Relaxed crystal structures

Y2Ru3Si5 (Ibam), relaxed in r2SCAN:
{"group": "Ibam", "cell": {"a": 9.598, "b": 12.095, "c": 5.585}, "sites": [["Y", "8j", 0.2322, 0.3651, 0], ["Ru", "4a", 0, 0, 0.25], ["Ru", "8j", 0.0933, 0.6456, 0], ["Si", "4b", 0.5, 0, 0.25], ["Si", "8g", 0, 0.2086, 0.25], ["Si", "8j", 0.1676, 0.0964, 0]]}

Zr3Nb2Si5 (Cmcm), relaxed in r2SCAN:
{"group": "Cmcm", "cell": {"a": 18.352, "b": 9.751, "c": 3.722}, "sites": [["Zr", "4c", 0, 0.1441, 0.25], ["Nb", "8g", 0.2, 0.1432, 0.25], ["Zr", "8g", 0.3959, 0.1444, 0.25], ["Si", "4c", 0, 0.4225, 0.25], ["Si", "8g", 0.2053, 0.4198, 0.25], ["Si", "8g", 0.3965, 0.4232, 0.25]]}

Hf2Zr3Si5 (Cmcm), relaxed in r2SCAN:
{"group": "Cmcm", "cell": {"a": 18.669, "b": 9.892, "c": 3.75}, "sites": [["Zr", "4c", 0, 0.145, 0.25], ["Hf", "8g", 0.2003, 0.146, 0.25], ["Zr", "8g", 0.3989, 0.1458, 0.25], ["Si", "4c", 0, 0.4221, 0.25], ["Si", "8g", 0.2012, 0.4216, 0.25], ["Si", "8g", 0.3989, 0.4219, 0.25]]}

Al3Si5P2 (I-4m2), relaxed in r2SCAN:
{"group": "I-4m2", "cell": {"a": 3.834, "c": 28.416}, "sites": [["Al", "2a", 0, 0, 0], ["P", "4f", 0, 0.5, 0.0489], ["Al", "4e", 0, 0, 0.5976], ["Si", "4f", 0, 0.5, 0.654], ["Si", "4e", 0, 0, 0.2012], ["Si", "2c", 0, 0.5, 0.25]]}

Al2Si5P3 (I-4m2), relaxed in r2SCAN:
{"group": "I-4m2", "cell": {"a": 3.892, "c": 26.342}, "sites": [["P", "2a", 0, 0, 0], ["Al", "4f", 0, 0.5, 0.0511], ["P", "4e", 0, 0, 0.6029], ["Si", "4f", 0, 0.5, 0.6496], ["Si", "4e", 0, 0, 0.1995], ["Si", "2c", 0, 0.5, 0.25]]}

Ga3Si5P2 (I-4m2), relaxed in r2SCAN:
{"group": "I-4m2", "cell": {"a": 3.826, "c": 28.069}, "sites": [["Ga", "2a", 0, 0, 0], ["P", "4f", 0, 0.5, 0.0493], ["Ga", "4e", 0, 0, 0.5981], ["Si", "4f", 0, 0.5, 0.6527], ["Si", "4e", 0, 0, 0.2007], ["Si", "2c", 0, 0.5, 0.25]]}

Ga3Si5P2 (R3m), relaxed in r2SCAN:
{"group": "R3m", "cell": {"a": 3.857, "c": 47.802}, "sites": [["Si", "3a", 0, 0, 0], ["Ga", "3a", 0, 0, 0.3531], ["P", "3a", 0, 0, 0.402], ["Ga", "3a", 0, 0, 0.7521], ["P", "3a", 0, 0, 0.8014], ["Ga", "3a", 0, 0, 0.1515], ["Si", "3a", 0, 0, 0.2024], ["Si", "3a", 0, 0, 0.5518], ["Si", "3a", 0, 0, 0.6013], ["Si", "3a", 0, 0, 0.9512]]}

Ga3Si5P2 (R-3m), no spin, relaxed in r2SCAN:
{"group": "R-3m", "cell": {"a": 3.847, "c": 96.064}, "sites": [["Ga", "6c", 0, 0, 0.3397], ["P", "6c", 0, 0, 0.3637], ["Ga", "6c", 0, 0, 0.039], ["P", "6c", 0, 0, 0.0634], ["Ga", "6c", 0, 0, 0.7386], ["Si", "6c", 0, 0, 0.7638], ["Si", "6c", 0, 0, 0.4386], ["Si", "6c", 0, 0, 0.4632], ["Si", "6c", 0, 0, 0.138], ["Si", "6c", 0, 0, 0.1626]]}

Ga3Si5P2 (R-3m), relaxed in r2SCAN:
{"group": "R-3m", "cell": {"a": 3.847, "c": 96.064}, "sites": [["Ga", "6c", 0, 0, 0.3397], ["P", "6c", 0, 0, 0.3637], ["Ga", "6c", 0, 0, 0.039], ["P", "6c", 0, 0, 0.0634], ["Ga", "6c", 0, 0, 0.7386], ["Si", "6c", 0, 0, 0.7638], ["Si", "6c", 0, 0, 0.4386], ["Si", "6c", 0, 0, 0.4632], ["Si", "6c", 0, 0, 0.138], ["Si", "6c", 0, 0, 0.1626]]}

Ga3Si5P2 (Pmma), no spin, relaxed in r2SCAN:
{"group": "Pmma", "cell": {"a": 3.827, "b": 3.82, "c": 28.114}, "sites": [["Ga", "2e", 0.25, 0, 0.0301], ["P", "2f", 0.25, 0.5, 0.0791], ["Ga", "2f", 0.25, 0.5, 0.8718], ["P", "2e", 0.25, 0, 0.8224], ["Ga", "2e", 0.25, 0, 0.2262], ["Si", "2f", 0.25, 0.5, 0.281], ["Si", "2f", 0.25, 0.5, 0.671], ["Si", "2e", 0.25, 0, 0.6216], ["Si", "2e", 0.25, 0, 0.4269], ["Si", "2f", 0.25, 0.5, 0.4757]]}

Ga3Si5P2 (Pmma), relaxed in PBEsol:
{"group": "Pmma", "cell": {"a": 3.819, "b": 3.815, "c": 28.001}, "sites": [["Ga", "2e", 0.25, 0, 0.03], ["P", "2f", 0.25, 0.5, 0.0789], ["Ga", "2f", 0.25, 0.5, 0.8719], ["P", "2e", 0.25, 0, 0.8225], ["Ga", "2e", 0.25, 0, 0.2262], ["Si", "2f", 0.25, 0.5, 0.2806], ["Si", "2f", 0.25, 0.5, 0.6713], ["Si", "2e", 0.25, 0, 0.6219], ["Si", "2e", 0.25, 0, 0.4268], ["Si", "2f", 0.25, 0.5, 0.4756]]}

Ga3Si5P2 (Pmm2), relaxed in PBEsol:
{"group": "Pmm2", "cell": {"a": 3.819, "b": 3.815, "c": 28.005}, "sites": [["Ga", "1a", 0, 0, 0], ["P", "1c", 0.5, 0, 0.049], ["Ga", "1d", 0.5, 0.5, 0.0984], ["Ga", "1b", 0, 0.5, 0.1585], ["P", "1a", 0, 0, 0.2074], ["Ga", "1c", 0.5, 0, 0.2567], ["P", "1d", 0.5, 0.5, 0.3055], ["Ga", "1b", 0, 0.5, 0.3543], ["P", "1a", 0, 0, 0.4037], ["Ga", "1c", 0.5, 0, 0.4525], ["Si", "1d", 0.5, 0.5, 0.5069], ["Si", "1b", 0, 0.5, 0.555], ["Si", "1a", 0, 0, 0.6044], ["Si", "1c", 0.5, 0, 0.653], ["Si", "1d", 0.5, 0.5, 0.7019], ["Si", "1b", 0, 0.5, 0.7506], ["Si", "1a", 0, 0, 0.7994], ["Si", "1c", 0.5, 0, 0.8481], ["Si", "1d", 0.5, 0.5, 0.8975], ["Si", "1b", 0, 0.5, 0.9456]]}

Ga3Si5P2 (Pmm2), relaxed in r2SCAN:
{"group": "Pmm2", "cell": {"a": 3.829, "b": 3.825, "c": 28.062}, "sites": [["Ga", "1a", 0, 0, 0], ["P", "1c", 0.5, 0, 0.0491], ["Ga", "1d", 0.5, 0.5, 0.0984], ["Ga", "1b", 0, 0.5, 0.1588], ["P", "1a", 0, 0, 0.2077], ["Ga", "1c", 0.5, 0, 0.2569], ["P", "1d", 0.5, 0.5, 0.3058], ["Ga", "1b", 0, 0.5, 0.3546], ["P", "1a", 0, 0, 0.4039], ["Ga", "1c", 0.5, 0, 0.4527], ["Si", "1d", 0.5, 0.5, 0.5072], ["Si", "1b", 0, 0.5, 0.5552], ["Si", "1a", 0, 0, 0.6046], ["Si", "1c", 0.5, 0, 0.6532], ["Si", "1d", 0.5, 0.5, 0.702], ["Si", "1b", 0, 0.5, 0.7506], ["Si", "1a", 0, 0, 0.7994], ["Si", "1c", 0.5, 0, 0.848], ["Si", "1d", 0.5, 0.5, 0.8975], ["Si", "1b", 0, 0.5, 0.9454]]}

Ga3Si5P2 (R3m), relaxed in r2SCAN:
{"group": "R3m", "cell": {"a": 3.843, "c": 96.265}, "sites": [["Ga", "3a", 0, 0, 0], ["P", "3a", 0, 0, 0.6751], ["Ga", "3a", 0, 0, 0.6995], ["P", "3a", 0, 0, 0.3745], ["Ga", "3a", 0, 0, 0.3989], ["P", "3a", 0, 0, 0.0739], ["Ga", "3a", 0, 0, 0.0983], ["P", "3a", 0, 0, 0.7734], ["Ga", "3a", 0, 0, 0.7976], ["Ga", "3a", 0, 0, 0.4777], ["Si", "3a", 0, 0, 0.5026], ["Si", "3a", 0, 0, 0.1775], ["Si", "3a", 0, 0, 0.202], ["Si", "3a", 0, 0, 0.8768], ["Si", "3a", 0, 0, 0.9013], ["Si", "3a", 0, 0, 0.5761], ["Si", "3a", 0, 0, 0.6007], ["Si", "3a", 0, 0, 0.2755], ["Si", "3a", 0, 0, 0.3], ["Si", "3a", 0, 0, 0.9748]]}
